Relaxed structures from a DFT study of a free-standing (-101) film of 8 cation layers cut from monoclinic (P21/c) Hf0.5Zr0.5O2; Hf and Zr in alternate planes, with 1 H2O taken up on each face per 35 Å² cell

They can include metastable forms, forms that only their symmetry keeps from distorting, and reference structures, such as a clean host or a free molecule. Many lattices were held, and may come from another functional. Learned potentials proposed many of the starting structures, and made any amorphous part.

A film (4 H, 8 Hf, 34 O and 8 Zr atoms), relaxed in r2SCAN+rVV10:
54
Lattice="5.2088 0 0 0 6.7262 0 0 0 33" pbc="T T F"
H 0.727 0.004 6.985
O 0.404 0.831 7.347
H 1 3.175 7.671
O 0.511 3.14 8.497
Hf 0.153 1.047 9.297
O 1.221 5.904 9.494
O 3.958 6.266 9.702
Zr 5.044 4.487 9.946
O 4.157 2.507 10.252
O 1.641 1.397 10.643
Zr 2.394 6.155 11.181
O 1.301 4.13 11.401
O 3.835 4.595 11.712
Hf 2.817 2.642 11.787
O 3.499 0.746 12.361
O 0.862 6.302 12.623
Hf 0.218 4.39 13.286
O 1.272 2.418 13.392
O 3.954 2.879 13.641
Zr 5 0.898 13.772
O 4.326 5.678 14.421
O 1.729 4.592 14.628
Zr 2.396 2.634 15.239
O 1.351 0.647 15.386
O 3.876 1.121 15.634
Hf 2.822 5.886 15.79
O 3.456 3.947 16.416
O 0.85 2.821 16.583
Hf 0.217 0.883 17.21
O 1.272 5.646 17.366
O 3.955 6.121 17.615
Zr 5 4.135 17.761
O 4.333 2.176 18.372
O 1.721 1.089 18.58
Zr 2.395 5.869 19.229
O 1.35 3.889 19.36
O 3.876 4.349 19.608
Hf 2.822 2.378 19.714
O 3.466 0.465 20.377
O 0.893 6.021 20.638
Hf 0.212 4.125 21.213
O 1.23 2.172 21.288
O 3.904 2.637 21.599
Zr 4.998 0.613 21.819
O 4.246 5.37 22.36
O 1.554 4.26 22.747
Zr 2.439 2.279 23.055
O 1.354 0.499 23.297
O 3.825 0.863 23.506
Hf 2.758 5.72 23.704
O 3.114 3.625 24.504
H 3.603 3.588 25.329
O 3.01 5.936 25.653
H 3.334 0.036 26.015

A film (4 H, 8 Hf, 34 O and 8 Zr atoms), relaxed in r2SCAN+rVV10:
54
Lattice="5.2088 0 0 0 6.7262 0 0 0 33.4" pbc="T T F"
H 0.16 1.365 7.018
O 0.09 0.718 7.718
H 1.346 3.36 8.306
O 0.628 3.133 8.902
Hf 0.12 1.016 9.655
O 1.207 5.896 9.866
O 3.941 6.241 10.086
Zr 5.039 4.469 10.32
O 4.124 2.498 10.553
O 1.622 1.381 11.021
Zr 2.382 6.142 11.549
O 1.292 4.116 11.775
Hf 2.809 2.621 12.144
O 3.83 4.562 12.08
O 3.515 0.737 12.704
O 0.866 6.283 13.006
Hf 0.212 4.371 13.658
O 1.273 2.4 13.758
O 3.95 2.858 14.009
Zr 4.996 0.88 14.141
O 4.308 5.664 14.778
O 1.714 4.572 15.008
Zr 2.392 2.616 15.606
O 1.345 0.63 15.756
O 3.872 1.103 16.004
Hf 2.816 5.869 16.161
O 3.459 3.931 16.779
O 0.852 2.803 16.958
Hf 0.213 0.867 17.581
O 1.269 5.632 17.739
O 3.951 6.105 17.984
Zr 4.997 4.119 18.131
O 4.326 2.162 18.74
O 1.714 1.074 18.956
Zr 2.392 5.856 19.603
O 1.347 3.875 19.732
O 3.874 4.335 19.978
Hf 2.819 2.364 20.085
O 3.467 0.452 20.747
O 0.895 6.006 21.016
Hf 0.209 4.111 21.585
O 1.227 2.159 21.661
O 3.9 2.623 21.97
Zr 4.995 0.599 22.192
O 4.24 5.357 22.726
O 1.545 4.245 23.125
Zr 2.435 2.267 23.428
O 1.349 0.488 23.673
O 3.821 0.849 23.877
Hf 2.754 5.706 24.073
O 3.12 3.614 24.871
H 3.615 3.577 25.692
O 3.009 5.923 26.022
H 3.333 0.024 26.382

A film (4 H, 8 Hf, 34 O and 8 Zr atoms), relaxed in r2SCAN+rVV10:
54
Lattice="5.2088 0 0 0 6.7262 0 0 0 33.7" pbc="T T F"
H 0.168 1.362 6.998
O 0.076 0.72 7.7
H 1.353 3.36 8.29
O 0.634 3.132 8.885
Hf 0.12 1.016 9.636
O 1.208 5.897 9.845
O 3.942 6.242 10.068
Zr 5.041 4.47 10.299
O 4.125 2.499 10.532
O 1.623 1.38 11.003
Zr 2.383 6.142 11.529
O 1.293 4.116 11.755
Hf 2.811 2.621 12.124
O 3.832 4.562 12.059
O 3.519 0.738 12.683
O 0.87 6.282 12.988
Hf 0.214 4.37 13.638
O 1.275 2.4 13.738
O 3.952 2.857 13.99
Zr 4.998 0.88 14.121
O 4.308 5.664 14.755
O 1.713 4.571 14.991
Zr 2.394 2.615 15.587
O 1.347 0.629 15.736
O 3.874 1.101 15.983
Hf 2.819 5.866 16.141
O 3.465 3.931 16.756
O 0.86 2.8 16.945
Hf 0.214 0.865 17.561
O 1.27 5.63 17.719
O 3.951 6.102 17.966
Zr 4.999 4.116 18.115
O 4.319 2.16 18.712
O 1.704 1.067 18.947
Zr 2.394 5.85 19.582
O 1.349 3.873 19.713
O 3.88 4.331 19.964
Hf 2.819 2.36 20.065
O 3.475 0.448 20.715
O 0.913 5.993 21.017
O 1.228 2.168 21.643
Hf 0.207 4.109 21.577
O 3.898 2.615 21.947
Zr 4.989 0.588 22.173
O 4.231 5.35 22.702
O 1.524 4.232 23.166
Zr 2.437 2.261 23.403
O 1.34 0.488 23.635
O 3.814 0.834 23.856
Hf 2.728 5.714 24.066
O 3.234 3.597 24.82
H 3.948 3.369 25.421
O 2.698 6.013 26.002
H 2.768 5.365 26.702
